Relaxed structures from a DFT study of a neutral B atom on C's site in H-covered 4H-SiC(11-20)

They can include metastable forms and reference structures, such as a clean host or a free molecule. Learned potentials proposed many of the starting structures, and made any amorphous part.

A slab (BC63H32Si64, net moment 1 μB), relaxed in r2SCAN+rVV10 with the first 32 atoms held:
160
Lattice="10.6518 0 0 0 10.0684 0 0 0 25" pbc="T T F"
H 2.848 2.021 6
H 8.174 2.021 6
H 1.073 4.538 6
H 6.399 4.538 6
H 4.253 7.055 6
H 9.579 7.055 6
H 0.702 9.572 6
H 6.028 9.572 6
H 0.509 2.25 6.335
H 5.835 2.25 6.335
H 4.06 4.767 6.335
H 9.386 4.767 6.335
H 1.266 7.284 6.335
H 6.592 7.284 6.335
H 3.041 9.801 6.335
H 8.367 9.801 6.335
Si 0 0 7.217
Si 5.326 0 7.217
C 0 1.89 7.217
C 5.326 1.89 7.217
Si 3.551 2.517 7.217
Si 8.877 2.517 7.217
C 3.551 4.407 7.217
C 8.877 4.407 7.217
Si 1.775 5.034 7.217
Si 7.101 5.034 7.217
C 1.775 6.924 7.217
C 7.101 6.924 7.217
Si 3.551 7.551 7.217
Si 8.877 7.551 7.217
C 3.551 9.441 7.217
C 8.877 9.441 7.217
Si 2.654 0.004 8.739
Si 7.98 0.004 8.739
C 2.662 1.895 8.742
C 7.988 1.895 8.743
Si 0.892 2.521 8.739
Si 6.218 2.521 8.74
C 0.891 4.402 8.744
C 6.218 4.402 8.745
Si 4.447 5.038 8.739
Si 9.773 5.038 8.74
C 4.439 6.929 8.741
C 9.765 6.929 8.742
Si 0.883 7.555 8.739
Si 6.209 7.555 8.738
C 0.884 9.436 8.744
C 6.21 9.436 8.743
Si 5.322 0.002 10.277
Si 10.648 0.001 10.278
C 0.001 1.894 10.275
C 5.327 1.894 10.277
Si 3.553 2.519 10.279
Si 8.879 2.518 10.28
C 3.554 4.405 10.274
C 8.88 4.405 10.278
Si 1.779 5.035 10.278
Si 7.105 5.035 10.28
C 1.775 6.928 10.274
C 7.101 6.928 10.273
Si 3.548 7.554 10.276
Si 8.874 7.553 10.277
C 3.547 9.44 10.274
C 8.873 9.439 10.274
Si 2.662 0.002 11.812
Si 7.988 0 11.814
C 2.664 1.895 11.815
C 7.99 1.894 11.817
Si 0.888 2.516 11.815
Si 6.214 2.516 11.818
C 0.888 4.403 11.814
C 6.214 4.404 11.817
Si 4.438 5.036 11.813
Si 9.765 5.034 11.817
C 4.438 6.929 11.811
C 9.764 6.927 11.813
Si 0.888 7.551 11.812
Si 6.214 7.552 11.81
C 0.887 9.438 11.812
C 6.213 9.439 11.811
Si 5.327 0.004 13.348
C 3.55 4.406 13.35
Si 1.773 5.035 13.35
C 1.776 6.928 13.349
C 7.102 6.926 13.347
Si 3.551 7.554 13.347
C 3.551 9.441 13.348
Si 0.001 -0.001 13.35
C 0.002 1.893 13.353
C 5.329 1.897 13.357
Si 3.552 2.518 13.354
Si 8.877 2.513 13.358
C 8.876 4.401 13.359
Si 7.102 5.035 13.353
Si 8.877 7.55 13.35
C 8.878 9.437 13.35
Si 2.663 0.007 14.886
C 2.668 1.9 14.892
C 7.992 1.891 14.896
Si 0.891 2.515 14.892
Si 6.217 2.512 14.907
C 0.888 4.402 14.892
C 6.212 4.404 14.898
Si 4.44 5.041 14.881
Si 9.761 5.034 14.895
C 4.439 6.933 14.883
C 9.767 6.921 14.886
Si 0.889 7.551 14.886
Si 6.213 7.56 14.878
C 0.89 9.438 14.885
C 6.215 9.439 14.878
Si 7.99 10.066 14.89
Si 0 0.001 16.423
C 0.001 1.89 16.429
C 5.331 1.876 16.434
Si 3.572 2.52 16.43
Si 8.876 2.506 16.442
C 3.565 4.407 16.42
Si 1.788 5.039 16.422
Si 7.096 5.071 16.42
C 1.78 6.926 16.422
C 7.109 6.941 16.408
Si 3.542 7.572 16.411
Si 8.883 7.552 16.42
C 3.549 9.444 16.42
C 8.888 9.425 16.419
Si 5.323 10.065 16.415
C 8.869 4.392 16.457
C 8.003 1.829 17.948
C 2.654 1.889 17.934
Si 0.902 2.526 17.948
C 0.879 4.387 17.919
Si 4.439 5.093 17.926
C 4.448 6.95 17.917
C 9.786 6.915 17.932
Si 0.886 7.558 17.948
Si 6.215 7.558 17.941
C 0.919 9.42 17.925
C 6.246 9.408 17.905
Si 2.665 0.016 17.95
Si 6.219 2.424 18.017
Si 9.783 5.042 17.975
Si 8 10.039 17.954
B 6.3 4.359 18.171
H 8.499 2.217 18.845
H 3.161 2.256 18.835
H 1.394 4.73 18.826
H 3.963 7.314 18.83
H 9.276 7.288 18.827
H 5.741 9.75 18.816
H 0.405 9.769 18.831
H 5.536 1.79 19.188
H 0.214 2.063 19.19
H 3.775 4.603 19.178
H 9.157 4.568 19.234
H 6.847 4.765 19.154
H 1.579 7.085 19.184
H 6.9 7.115 19.183
H 8.668 9.535 19.188
H 3.356 9.616 19.186

A slab (BC63H32Si64, net moment 1 μB), relaxed in r2SCAN+rVV10 with the first 32 atoms held:
160
Lattice="10.6518 0 0 0 10.0684 0 0 0 25" pbc="T T F"
H 2.848 2.021 6
H 8.174 2.021 6
H 1.073 4.538 6
H 6.399 4.538 6
H 4.253 7.055 6
H 9.579 7.055 6
H 0.702 9.572 6
H 6.028 9.572 6
H 0.509 2.25 6.335
H 5.835 2.25 6.335
H 4.06 4.767 6.335
H 9.386 4.767 6.335
H 1.266 7.284 6.335
H 6.592 7.284 6.335
H 3.041 9.801 6.335
H 8.367 9.801 6.335
Si 0 0 7.217
Si 5.326 0 7.217
C 0 1.89 7.217
C 5.326 1.89 7.217
Si 3.551 2.517 7.217
Si 8.877 2.517 7.217
C 3.551 4.407 7.217
C 8.877 4.407 7.217
Si 1.775 5.034 7.217
Si 7.101 5.034 7.217
C 1.775 6.924 7.217
C 7.101 6.924 7.217
Si 3.551 7.551 7.217
Si 8.877 7.551 7.217
C 3.551 9.441 7.217
C 8.877 9.441 7.217
Si 2.654 0.004 8.739
Si 7.98 0.004 8.739
C 2.662 1.895 8.741
C 7.988 1.895 8.742
Si 0.892 2.521 8.739
Si 6.218 2.521 8.739
C 0.892 4.402 8.744
C 6.218 4.402 8.744
Si 4.447 5.038 8.74
Si 9.773 5.038 8.74
C 4.439 6.929 8.743
C 9.765 6.929 8.743
Si 0.883 7.555 8.74
Si 6.209 7.555 8.739
C 0.884 9.436 8.744
C 6.21 9.436 8.743
Si 5.322 0.002 10.277
Si 10.648 0.001 10.278
C 0 1.894 10.274
C 5.326 1.894 10.273
Si 3.552 2.519 10.277
Si 8.878 2.519 10.277
C 3.554 4.406 10.276
C 8.88 4.406 10.275
Si 1.779 5.035 10.28
Si 7.104 5.035 10.279
C 1.775 6.928 10.277
C 7.101 6.928 10.274
Si 3.548 7.553 10.279
Si 8.874 7.553 10.278
C 3.547 9.439 10.275
C 8.873 9.44 10.275
Si 2.661 0.001 11.812
Si 7.987 0.002 11.813
C 2.662 1.894 11.811
C 7.988 1.895 11.812
Si 0.886 2.517 11.813
Si 6.212 2.518 11.812
C 0.888 4.404 11.815
C 6.214 4.405 11.814
Si 4.439 5.034 11.817
Si 9.764 5.035 11.816
C 4.439 6.928 11.817
C 9.764 6.928 11.814
Si 0.887 7.551 11.815
Si 6.215 7.552 11.812
C 0.886 9.438 11.814
C 6.212 9.439 11.811
Si 5.325 0.002 13.347
C 5.324 1.895 13.349
C 10.649 1.894 13.349
Si 3.548 2.518 13.348
C 7.102 6.928 13.35
Si 10.65 0.001 13.35
Si 8.874 2.518 13.35
C 3.55 4.406 13.355
C 8.875 4.406 13.352
Si 1.774 5.033 13.355
Si 7.099 5.035 13.354
C 1.775 6.927 13.357
Si 3.549 7.552 13.353
Si 8.878 7.553 13.351
C 3.55 9.437 13.35
C 8.875 9.439 13.351
Si 2.657 0.004 14.881
Si 7.986 0.005 14.887
C 2.657 1.89 14.877
C 7.985 1.897 14.886
Si 0.885 2.518 14.887
Si 6.211 2.522 14.887
C 0.884 4.406 14.891
C 6.21 4.407 14.889
Si 4.434 5.03 14.904
Si 9.761 5.036 14.893
C 4.439 6.927 14.9
C 9.764 6.929 14.894
Si 0.889 7.554 14.892
Si 6.213 7.555 14.882
C 0.886 9.437 14.889
C 6.211 9.441 14.883
Si 5.321 0.018 16.413
Si 10.645 0.002 16.425
C 5.32 1.897 16.421
C 10.644 1.892 16.422
Si 3.545 2.512 16.413
Si 8.878 2.527 16.42
C 3.539 4.38 16.421
C 8.867 4.408 16.428
Si 1.783 5.029 16.432
Si 7.09 5.038 16.434
C 1.782 6.921 16.448
C 7.09 6.929 16.422
Si 3.55 7.585 16.415
Si 8.863 7.56 16.425
C 8.874 9.439 16.424
C 3.552 9.452 16.424
Si 7.992 0.022 17.949
C 2.63 1.88 17.915
C 7.98 1.889 17.929
Si 0.886 2.524 17.945
Si 6.223 2.516 17.948
C 0.854 4.387 17.929
C 6.187 4.371 17.93
C 9.765 6.922 17.927
Si 6.185 7.601 17.919
C 0.91 9.417 17.927
C 6.243 9.45 17.914
Si 2.653 0.017 17.957
Si 4.388 4.937 18.026
Si 9.761 5.05 17.953
Si 0.867 7.556 17.97
B 4.32 6.888 18.2
H 3.143 2.246 18.81
H 8.482 2.267 18.826
H 1.369 4.732 18.836
H 6.688 4.731 18.838
H 9.258 7.29 18.828
H 0.4 9.773 18.833
H 5.724 9.783 18.822
H 5.537 2.035 19.183
H 0.196 2.05 19.182
H 3.766 4.21 19.173
H 9.075 4.586 19.193
H 1.501 7.078 19.225
H 6.845 7.099 19.173
H 3.85 7.383 19.181
H 8.67 9.615 19.189
H 3.348 9.662 19.199

A slab (BC63H32Si64, net moment 1 μB), relaxed in r2SCAN+rVV10 with the first 32 atoms held:
160
Lattice="10.6518 0 0 0 10.0684 0 0 0 25" pbc="T T F"
H 2.848 2.021 6
H 8.174 2.021 6
H 1.073 4.538 6
H 6.399 4.538 6
H 4.253 7.055 6
H 9.579 7.055 6
H 0.702 9.572 6
H 6.028 9.572 6
H 0.509 2.25 6.335
H 5.835 2.25 6.335
H 4.06 4.767 6.335
H 9.386 4.767 6.335
H 1.266 7.284 6.335
H 6.592 7.284 6.335
H 3.041 9.801 6.335
H 8.367 9.801 6.335
Si 0 0 7.217
Si 5.326 0 7.217
C 0 1.89 7.217
C 5.326 1.89 7.217
Si 3.551 2.517 7.217
Si 8.877 2.517 7.217
C 3.551 4.407 7.217
C 8.877 4.407 7.217
Si 1.775 5.034 7.217
Si 7.101 5.034 7.217
C 1.775 6.924 7.217
C 7.101 6.924 7.217
Si 3.551 7.551 7.217
Si 8.877 7.551 7.217
C 3.551 9.441 7.217
C 8.877 9.441 7.217
Si 2.654 0.004 8.739
Si 7.98 0.004 8.74
C 2.662 1.895 8.742
C 7.988 1.895 8.743
Si 0.892 2.521 8.739
Si 6.218 2.52 8.74
C 0.891 4.402 8.742
C 6.217 4.402 8.745
Si 4.447 5.039 8.737
Si 9.773 5.038 8.739
C 4.439 6.929 8.742
C 9.765 6.929 8.742
Si 0.883 7.556 8.739
Si 6.209 7.555 8.739
C 0.884 9.436 8.744
C 6.21 9.436 8.745
Si 5.323 0.001 10.28
Si 10.649 0.002 10.278
C 0.001 1.894 10.275
C 5.328 1.894 10.277
Si 3.553 2.518 10.279
Si 8.879 2.518 10.279
C 3.552 4.405 10.27
C 8.878 4.405 10.275
Si 1.778 5.036 10.275
Si 7.104 5.035 10.279
C 1.775 6.928 10.274
C 7.101 6.927 10.276
Si 3.548 7.554 10.278
Si 8.874 7.554 10.278
C 3.548 9.44 10.275
C 8.874 9.44 10.275
Si 2.664 0.003 11.815
Si 7.99 0.001 11.816
C 2.666 1.895 11.815
C 7.991 1.894 11.815
Si 0.89 2.518 11.814
Si 6.215 2.514 11.818
C 0.886 4.405 11.809
C 6.212 4.403 11.818
Si 4.438 5.035 11.806
Si 9.762 5.036 11.812
C 4.439 6.927 11.813
C 9.764 6.929 11.813
Si 0.888 7.554 11.812
Si 6.214 7.551 11.815
C 0.888 9.44 11.813
C 6.214 9.438 11.816
C 3.546 4.403 13.339
Si 1.772 5.039 13.342
C 1.777 6.931 13.35
Si 3.552 7.557 13.35
C 3.554 9.437 13.35
Si 0.004 0.005 13.351
C 0.005 1.898 13.353
C 5.33 1.892 13.358
Si 3.552 2.511 13.36
Si 8.879 2.516 13.354
C 8.872 4.403 13.353
Si 7.096 5.036 13.353
C 7.103 6.925 13.353
Si 8.879 7.553 13.352
C 8.88 9.439 13.352
Si 5.33 10.066 13.356
Si 7.995 0.002 14.893
C 2.67 1.871 14.889
C 7.997 1.895 14.892
Si 0.904 2.516 14.893
Si 6.216 2.508 14.903
C 0.886 4.409 14.875
C 6.211 4.399 14.91
Si 9.761 5.039 14.886
Si 4.427 5.06 14.859
C 4.442 6.941 14.885
C 9.767 6.93 14.888
Si 0.887 7.565 14.884
Si 6.221 7.551 14.894
C 0.89 9.443 14.885
C 6.222 9.433 14.89
Si 2.669 10.059 14.892
Si 0.004 0.004 16.424
C 0.009 1.893 16.428
C 5.359 1.857 16.442
Si 3.58 2.462 16.442
Si 8.892 2.524 16.427
C 8.886 4.405 16.427
Si 7.109 5.04 16.447
Si 1.754 5.09 16.397
C 7.11 6.928 16.431
C 1.768 6.957 16.426
Si 3.564 7.548 16.448
Si 8.877 7.559 16.425
C 3.563 9.428 16.436
C 8.887 9.44 16.43
Si 5.343 10.053 16.437
B 3.592 4.382 16.553
C 7.992 1.893 17.941
Si 0.916 2.519 17.946
C 0.885 4.385 17.921
Si 9.782 5.047 17.948
C 9.783 6.916 17.934
C 0.911 9.419 17.932
C 6.269 9.423 17.939
Si 8.006 0.022 17.959
C 2.65 1.841 17.96
Si 6.236 2.53 17.963
C 6.255 4.399 17.985
C 4.482 6.969 17.983
Si 0.878 7.565 17.956
Si 6.236 7.569 17.966
Si 2.666 10.052 17.97
Si 4.504 5.092 18.123
H 3.168 2.239 18.84
H 8.507 2.266 18.833
H 1.409 4.741 18.817
H 9.275 7.279 18.834
H 0.404 9.782 18.836
H 5.749 9.772 18.841
H 6.854 4.69 18.859
H 4 7.405 18.865
H 0.206 2.078 19.185
H 5.545 2.051 19.197
H 9.121 4.572 19.198
H 1.575 7.085 19.187
H 6.941 7.088 19.192
H 3.346 9.564 19.204
H 8.702 9.624 19.194
H 3.944 4.7 19.455

A slab (BC63H32Si64, net moment 1 μB), relaxed in r2SCAN+rVV10 with the first 32 atoms held:
160
Lattice="10.6518 0 0 0 10.0684 0 0 0 25" pbc="T T F"
H 2.848 2.021 6
H 8.174 2.021 6
H 1.073 4.538 6
H 6.399 4.538 6
H 4.253 7.055 6
H 9.579 7.055 6
H 0.702 9.572 6
H 6.028 9.572 6
H 0.509 2.25 6.335
H 5.835 2.25 6.335
H 4.06 4.767 6.335
H 9.386 4.767 6.335
H 1.266 7.284 6.335
H 6.592 7.284 6.335
H 3.041 9.801 6.335
H 8.367 9.801 6.335
Si 0 0 7.217
Si 5.326 0 7.217
C 0 1.89 7.217
C 5.326 1.89 7.217
Si 3.551 2.517 7.217
Si 8.877 2.517 7.217
C 3.551 4.407 7.217
C 8.877 4.407 7.217
Si 1.775 5.034 7.217
Si 7.101 5.034 7.217
C 1.775 6.924 7.217
C 7.101 6.924 7.217
Si 3.551 7.551 7.217
Si 8.877 7.551 7.217
C 3.551 9.441 7.217
C 8.877 9.441 7.217
Si 2.654 0.005 8.739
Si 7.98 0.004 8.739
C 2.662 1.895 8.742
C 7.988 1.895 8.742
Si 0.892 2.521 8.739
Si 6.218 2.521 8.739
C 0.891 4.402 8.744
C 6.218 4.402 8.745
Si 4.447 5.038 8.74
Si 9.773 5.038 8.74
C 4.44 6.929 8.741
C 9.765 6.929 8.743
Si 0.883 7.555 8.737
Si 6.21 7.555 8.739
C 0.884 9.436 8.744
C 6.21 9.436 8.744
Si 5.322 0.002 10.278
Si 10.648 0.002 10.277
C -0.001 1.894 10.274
C 5.325 1.894 10.275
Si 3.551 2.519 10.278
Si 8.877 2.519 10.279
C 3.553 4.406 10.276
C 8.879 4.405 10.277
Si 1.778 5.035 10.28
Si 7.104 5.035 10.28
C 1.777 6.927 10.271
C 7.102 6.928 10.275
Si 3.55 7.553 10.275
Si 8.875 7.553 10.279
C 3.547 9.44 10.274
C 8.873 9.439 10.276
Si 2.661 0.002 11.813
Si 7.986 0.001 11.815
C 2.661 1.895 11.813
C 7.986 1.894 11.814
Si 0.885 2.518 11.813
Si 6.211 2.518 11.815
C 0.887 4.404 11.816
C 6.213 4.405 11.815
Si 4.437 5.035 11.816
Si 9.764 5.033 11.819
C 4.442 6.929 11.809
C 9.767 6.928 11.817
Si 0.889 7.552 11.806
Si 6.217 7.552 11.812
C 0.886 9.437 11.813
C 6.212 9.439 11.814
Si 10.647 0.006 13.345
C 10.644 1.89 13.344
C 1.779 6.926 13.34
Si 3.554 7.552 13.341
C 3.549 9.439 13.349
Si 5.324 0.002 13.351
C 5.322 1.895 13.352
Si 3.546 2.52 13.353
Si 8.872 2.517 13.353
C 3.547 4.407 13.354
C 8.873 4.406 13.356
Si 1.768 5.029 13.362
Si 7.098 5.033 13.355
C 7.108 6.927 13.353
Si 8.884 7.554 13.354
C 8.875 9.437 13.355
Si 2.661 0.014 14.884
Si 7.987 0.001 14.894
C 2.659 1.896 14.887
C 7.985 1.894 14.89
Si 0.878 2.503 14.888
Si 6.211 2.52 14.891
C 0.875 4.374 14.882
C 6.206 4.407 14.89
Si 4.425 5.034 14.898
Si 9.766 5.028 14.902
C 4.443 6.931 14.876
C 9.771 6.923 14.91
Si 0.903 7.584 14.862
Si 6.219 7.555 14.886
C 6.21 9.44 14.888
C 0.883 9.457 14.885
Si 5.325 0.016 16.424
C 5.326 1.895 16.429
C 10.639 1.883 16.428
Si 3.55 2.509 16.429
Si 8.876 2.522 16.427
C 3.547 4.377 16.431
C 8.867 4.403 16.435
Si 7.098 5.036 16.427
C 7.095 6.926 16.426
Si 3.57 7.609 16.39
Si 8.87 7.552 16.448
C 8.87 9.433 16.432
C 3.553 9.469 16.424
Si 10.639 10.067 16.437
Si 1.744 4.973 16.458
B 1.727 6.904 16.556
C 2.637 1.88 17.94
C 7.964 1.887 17.936
C 6.174 4.393 17.93
Si 4.422 5.047 17.947
C 4.433 6.921 17.918
Si 6.194 7.563 17.94
C 6.231 9.421 17.927
Si 2.642 0.009 17.962
Si 7.979 0.015 17.957
Si 0.869 2.486 17.974
Si 6.213 2.53 17.953
C 0.82 4.328 17.967
Si 9.747 5.036 17.978
C 9.705 6.916 17.998
C 0.872 9.471 17.981
Si 0.799 7.611 18.122
H 3.143 2.257 18.836
H 8.475 2.256 18.833
H 6.686 4.744 18.836
H 3.916 7.297 18.808
H 5.717 9.769 18.832
H 0.385 9.935 18.847
H 1.352 4.704 18.852
H 9.112 7.23 18.865
H 0.187 1.976 19.2
H 5.521 2.057 19.189
H 3.74 4.598 19.195
H 9.035 4.554 19.198
H 6.845 7.08 19.194
H 3.348 9.598 19.186
H 8.661 9.619 19.198
H 1.376 7.207 19.445

A slab (BC63H32Si64, net moment 1 μB), relaxed in r2SCAN+rVV10 with the first 32 atoms held:
160
Lattice="10.6518 0 0 0 10.0684 0 0 0 25" pbc="T T F"
H 2.848 2.021 6
H 8.174 2.021 6
H 1.073 4.538 6
H 6.399 4.538 6
H 4.253 7.055 6
H 9.579 7.055 6
H 0.702 9.572 6
H 6.028 9.572 6
H 0.509 2.25 6.335
H 5.835 2.25 6.335
H 4.06 4.767 6.335
H 9.386 4.767 6.335
H 1.266 7.284 6.335
H 6.592 7.284 6.335
H 3.041 9.801 6.335
H 8.367 9.801 6.335
Si 0 0 7.217
Si 5.326 0 7.217
C 0 1.89 7.217
C 5.326 1.89 7.217
Si 3.551 2.517 7.217
Si 8.877 2.517 7.217
C 3.551 4.407 7.217
C 8.877 4.407 7.217
Si 1.775 5.034 7.217
Si 7.101 5.034 7.217
C 1.775 6.924 7.217
C 7.101 6.924 7.217
Si 3.551 7.551 7.217
Si 8.877 7.551 7.217
C 3.551 9.441 7.217
C 8.877 9.441 7.217
Si 2.655 0.005 8.74
Si 7.981 0.004 8.741
C 2.663 1.895 8.743
C 7.989 1.895 8.744
Si 0.892 2.52 8.74
Si 6.218 2.52 8.739
C 0.89 4.401 8.744
C 6.216 4.401 8.736
Si 4.446 5.039 8.737
Si 9.773 5.038 8.739
C 4.439 6.93 8.742
C 9.765 6.929 8.743
Si 0.883 7.556 8.74
Si 6.209 7.557 8.738
C 0.884 9.436 8.745
C 6.21 9.437 8.744
Si 5.324 0.004 10.28
Si 10.65 0.001 10.281
C 0.002 1.894 10.278
C 5.328 1.895 10.276
Si 3.554 2.519 10.279
Si 8.879 2.517 10.283
C 3.55 4.406 10.271
C 8.878 4.404 10.277
Si 1.777 5.037 10.277
Si 7.103 5.035 10.264
C 1.775 6.928 10.276
C 7.101 6.926 10.273
Si 3.549 7.555 10.278
Si 8.875 7.553 10.28
C 3.549 9.441 10.276
C 8.875 9.439 10.278
Si 2.666 0.004 11.816
C 2.667 1.897 11.817
C 7.993 1.893 11.821
Si 0.89 2.515 11.818
Si 6.215 2.511 11.821
C 0.884 4.403 11.815
C 6.21 4.403 11.789
Si 4.436 5.038 11.805
Si 9.762 5.037 11.814
C 4.44 6.931 11.814
C 9.766 6.926 11.816
Si 0.89 7.553 11.816
Si 6.215 7.559 11.81
C 0.89 9.439 11.817
C 6.216 9.438 11.811
Si 7.992 10.067 11.821
C 5.329 1.864 13.349
C 3.544 4.405 13.34
Si 7.092 5.066 13.303
C 7.109 6.946 13.342
Si 3.55 7.561 13.349
Si 0.008 0.001 13.359
C 0.008 1.895 13.359
Si 3.563 2.512 13.357
Si 8.878 2.51 13.366
C 8.879 4.4 13.369
Si 1.767 5.037 13.35
C 1.776 6.927 13.355
Si 8.887 7.553 13.359
C 3.551 9.439 13.353
C 8.887 9.434 13.356
Si 5.332 10.054 13.354
Si 2.673 0.002 14.897
C 2.676 1.896 14.896
C 8.023 1.861 14.905
Si 0.899 2.518 14.898
Si 6.231 2.461 14.902
C 0.897 4.406 14.896
B 6.255 4.381 14.949
Si 9.764 5.038 14.914
Si 4.405 5.081 14.866
C 9.768 6.93 14.903
C 4.43 6.953 14.89
Si 6.23 7.54 14.911
Si 0.893 7.553 14.897
C 0.897 9.44 14.896
C 6.225 9.429 14.9
Si 8.008 10.052 14.905
Si 0.01 0.005 16.436
C 0.016 1.893 16.441
Si 3.579 2.518 16.428
Si 8.895 2.523 16.44
C 3.578 4.403 16.437
Si 1.795 5.04 16.429
C 1.789 6.925 16.434
Si 3.555 7.564 16.436
C 3.559 9.438 16.438
C 8.897 9.436 16.448
Si 5.334 10.056 16.445
C 5.333 1.862 16.458
C 8.921 4.404 16.475
Si 7.14 5.055 16.526
C 7.126 6.95 16.471
Si 8.889 7.561 16.451
C 2.666 1.89 17.941
C 7.986 1.886 17.948
C 0.905 4.388 17.946
C 4.469 6.926 17.941
C 0.932 9.424 17.937
Si 2.676 0.019 17.963
Si 7.999 0.015 17.969
Si 0.916 2.526 17.96
Si 6.231 2.52 17.971
C 6.208 4.387 18.025
Si 9.813 5.049 17.987
Si 4.463 5.054 17.971
C 9.807 6.921 17.955
Si 0.904 7.562 17.962
Si 6.223 7.57 17.981
C 6.252 9.425 17.953
H 3.178 2.261 18.836
H 8.494 2.262 18.844
H 1.439 4.728 18.843
H 3.954 7.292 18.837
H 0.416 9.77 18.843
H 9.302 7.293 18.854
H 5.739 9.793 18.851
H 6.662 4.689 18.977
H 5.549 2.031 19.208
H 0.225 2.061 19.199
H 3.74 4.599 19.194
H 9.137 4.583 19.232
H 1.604 7.094 19.196
H 6.898 7.091 19.225
H 3.365 9.621 19.202
H 8.689 9.62 19.208

A slab (BC63H32Si64, net moment 1 μB), relaxed in r2SCAN+rVV10 with the first 32 atoms held:
160
Lattice="10.6518 0 0 0 10.0684 0 0 0 25" pbc="T T F"
H 2.848 2.021 6
H 8.174 2.021 6
H 1.073 4.538 6
H 6.399 4.538 6
H 4.253 7.055 6
H 9.579 7.055 6
H 0.702 9.572 6
H 6.028 9.572 6
H 0.509 2.25 6.335
H 5.835 2.25 6.335
H 4.06 4.767 6.335
H 9.386 4.767 6.335
H 1.266 7.284 6.335
H 6.592 7.284 6.335
H 3.041 9.801 6.335
H 8.367 9.801 6.335
Si 0 0 7.217
Si 5.326 0 7.217
C 0 1.89 7.217
C 5.326 1.89 7.217
Si 3.551 2.517 7.217
Si 8.877 2.517 7.217
C 3.551 4.407 7.217
C 8.877 4.407 7.217
Si 1.775 5.034 7.217
Si 7.101 5.034 7.217
C 1.775 6.924 7.217
C 7.101 6.924 7.217
Si 3.551 7.551 7.217
Si 8.877 7.551 7.217
C 3.551 9.441 7.217
C 8.877 9.441 7.217
Si 2.653 0.005 8.738
Si 7.98 0.005 8.74
C 2.661 1.895 8.742
C 7.987 1.895 8.743
Si 0.891 2.521 8.74
Si 6.217 2.521 8.74
C 0.891 4.402 8.746
C 6.217 4.402 8.745
Si 4.447 5.037 8.74
Si 9.773 5.038 8.741
C 4.442 6.928 8.734
C 9.766 6.929 8.742
Si 0.883 7.555 8.739
Si 6.211 7.556 8.737
C 0.883 9.436 8.746
C 6.21 9.436 8.744
Si 5.322 0.003 10.278
Si 10.647 0.002 10.28
C 5.325 1.895 10.276
C 10.65 1.894 10.277
Si 3.55 2.519 10.279
Si 8.877 2.519 10.28
C 3.553 4.405 10.276
C 8.879 4.406 10.278
Si 1.778 5.034 10.282
Si 7.103 5.035 10.281
C 1.777 6.927 10.275
C 7.106 6.928 10.271
Si 3.551 7.553 10.263
Si 8.878 7.554 10.277
C 3.547 9.439 10.274
C 8.873 9.44 10.277
Si 2.656 0.008 11.809
Si 7.987 0.002 11.816
C 2.655 1.891 11.808
C 7.987 1.895 11.816
Si 0.884 2.517 11.817
Si 6.21 2.519 11.817
C 0.886 4.405 11.819
C 6.211 4.407 11.817
Si 4.432 5.03 11.823
Si 9.763 5.034 11.82
C 4.442 6.926 11.787
C 9.771 6.927 11.815
Si 0.895 7.553 11.814
Si 6.218 7.551 11.804
C 0.885 9.437 11.818
C 6.211 9.438 11.814
Si 5.324 0.01 13.348
C 3.537 4.37 13.346
C 7.113 6.928 13.341
Si 3.567 7.586 13.303
C 3.544 9.461 13.348
Si 0.001 0 13.36
C 5.322 1.893 13.351
C 10.65 1.893 13.357
Si 3.54 2.5 13.354
Si 8.874 2.518 13.356
C 8.872 4.405 13.357
Si 1.777 5.026 13.364
Si 7.091 5.032 13.362
C 1.78 6.923 13.367
Si 8.888 7.554 13.351
C 8.875 9.439 13.355
Si 7.992 0.013 14.893
C 2.655 1.887 14.901
C 7.99 1.895 14.893
Si 0.884 2.516 14.9
Si 6.209 2.502 14.896
C 0.882 4.405 14.902
C 6.215 4.375 14.892
Si 4.412 4.974 14.915
Si 9.758 5.034 14.899
B 4.397 6.904 14.949
C 9.758 6.928 14.896
Si 0.893 7.548 14.914
Si 6.246 7.601 14.861
C 0.881 9.434 14.9
C 6.214 9.468 14.891
Si 2.657 10.064 14.912
Si 5.302 0.001 16.44
Si 10.637 0.001 16.436
C 5.31 1.886 16.438
C 10.638 1.89 16.436
Si 8.871 2.524 16.43
C 8.861 4.405 16.435
Si 7.084 5.03 16.424
C 7.074 6.921 16.428
Si 8.858 7.56 16.425
C 8.864 9.437 16.433
Si 3.533 2.504 16.455
C 3.523 4.365 16.469
Si 1.767 5.032 16.451
C 1.736 6.922 16.478
Si 3.514 7.578 16.529
C 3.524 9.463 16.477
C 7.959 1.884 17.936
C 0.832 4.386 17.947
C 6.175 4.386 17.933
C 6.227 9.413 17.935
Si 2.63 0.024 17.994
Si 7.97 0.012 17.958
C 2.616 1.887 17.97
Si 0.868 2.525 17.968
Si 6.207 2.524 17.955
Si 4.423 5.036 17.98
Si 9.74 5.047 17.966
C 4.428 6.915 18.033
C 9.734 6.92 17.951
Si 0.835 7.56 17.985
Si 6.184 7.551 17.965
C 0.885 9.422 17.951
H 8.467 2.253 18.835
H 6.695 4.734 18.835
H 9.207 7.286 18.839
H 0.361 9.78 18.847
H 5.712 9.764 18.84
H 3.121 2.277 18.861
H 1.346 4.732 18.854
H 3.978 7.247 18.976
H 0.164 2.051 19.198
H 5.521 2.054 19.197
H 3.755 4.544 19.221
H 9.047 4.578 19.201
H 1.507 7.089 19.234
H 6.914 7.084 19.182
H 3.314 9.616 19.232
H 8.66 9.618 19.197
